Relaxed crystal structures

FeCo (Pm-3m), relaxed in PBE:
{"group": "Pm-3m", "cell": {"a": 2.845}, "sites": [["Co", "1a", 0, 0, 0], ["Fe", "1b", 0.5, 0.5, 0.5]]}

VFe (Pm-3m), relaxed in PBE:
{"group": "Pm-3m", "cell": {"a": 2.88}, "sites": [["V", "1a", 0, 0, 0], ["Fe", "1b", 0.5, 0.5, 0.5]]}

FeZn (P4/mmm), relaxed in PBE:
{"group": "P4/mmm", "cell": {"a": 2.566, "c": 3.851}, "sites": [["Fe", "1a", 0, 0, 0], ["Zn", "1d", 0.5, 0.5, 0.5]]}

FeNi (Pm-3m), relaxed in PBE:
{"group": "Pm-3m", "cell": {"a": 2.854}, "sites": [["Ni", "1a", 0, 0, 0], ["Fe", "1b", 0.5, 0.5, 0.5]]}

MnAl (P4/mmm), relaxed in PBE:
{"group": "P4/mmm", "cell": {"a": 2.75, "c": 3.495}, "sites": [["Mn", "1a", 0, 0, 0], ["Al", "1d", 0.5, 0.5, 0.5]]}
